Relaxed point defects in Cd5Te4Se (P3m1)

Each is one defect in a periodic cell, named by the atoms that it adds and removes. Nearby atoms may have rearranged, and its site needn't be the most stable one. Unless it was free, the lattice is the bulk crystal's, which may come from another functional.

One interstitial Li atom (Cd40LiSe8Te32), relaxed in r2SCAN with the lattice free:
81
Lattice="4.5896 7.9494 0 4.5896 -7.9494 0 0 0 -37.4703" pbc="T T T"
Cd 6.885 3.97 -37.402
Se 4.681 -5.357 -36.733
Se 6.885 -1.33 -36.746
Se 2.296 -1.226 -36.733
Se 4.5 2.593 -36.733
Li 2.296 1.32 -35.932
Cd 6.885 -1.33 -34.068
Cd 4.555 -5.284 -34.035
Cd 2.296 -1.371 -34.035
Cd 4.626 2.665 -34.035
Te 0.005 -0.002 -33.086
Te 4.586 -0.002 -33.086
Te 2.296 3.965 -33.086
Te 6.885 3.97 -33.038
Cd 4.59 -0.005 -30.192
Cd 2.296 3.969 -30.192
Cd 4.591 7.945 -30.192
Cd 6.885 3.97 -30.134
Se 4.595 -5.307 -29.515
Se 2.296 -1.325 -29.515
Se 6.885 -1.33 -29.527
Se 4.586 2.642 -29.515
Cd 6.885 -1.33 -26.86
Cd 4.594 -5.307 -26.847
Cd 2.296 -1.326 -26.847
Cd 4.587 2.643 -26.847
Te 4.593 -0.007 -25.864
Te 2.296 3.973 -25.864
Te 6.885 3.97 -25.869
Te 4.588 7.943 -25.864
Cd 4.591 -0.005 -23.023
Cd 2.296 3.97 -23.023
Cd 6.885 3.97 -23.026
Cd 4.59 7.944 -23.023
Te 4.59 -5.304 -22.04
Te 2.296 -1.33 -22.04
Te 6.885 -1.33 -22.038
Te 4.591 2.645 -22.04
Cd 4.59 -5.305 -19.2
Cd 2.296 -1.33 -19.2
Cd 6.885 -1.33 -19.199
Cd 4.59 2.645 -19.2
Te 4.59 -0.005 -18.213
Te 2.296 3.97 -18.213
Te 6.885 3.97 -18.213
Te 4.59 7.944 -18.213
Cd 4.592 -0.006 -15.375
Cd 2.296 3.971 -15.375
Cd 6.885 3.97 -15.375
Cd 4.589 7.944 -15.375
Te 4.591 -5.305 -14.388
Te 2.296 -1.33 -14.388
Te 6.885 -1.33 -14.382
Te 4.59 2.645 -14.388
Cd 4.592 -5.305 -11.552
Cd 2.296 -1.328 -11.552
Cd 4.589 2.644 -11.552
Cd 6.885 -1.33 -11.542
Te 0.003 -0.004 -10.558
Te 4.588 -0.004 -10.558
Te 2.296 3.967 -10.558
Te 6.885 3.97 -10.565
Cd 0.009 0 -7.721
Cd 4.582 0 -7.721
Cd 2.296 3.96 -7.721
Cd 6.885 3.97 -7.733
Te 6.885 -1.33 -6.759
Te 4.585 -5.301 -6.723
Te 2.296 -1.336 -6.723
Te 4.596 2.648 -6.723
Cd 4.567 -5.291 -3.884
Cd 2.296 -1.357 -3.884
Cd 6.885 -1.33 -3.933
Cd 4.614 2.658 -3.884
Te 4.595 -0.008 -2.928
Te 2.296 3.975 -2.928
Te 4.585 7.941 -2.928
Te 6.885 3.97 -2.814
Cd 6.885 -3.895 -0.1
Cd 4.664 -0.047 -0.1
Cd 9.107 -0.047 -0.1
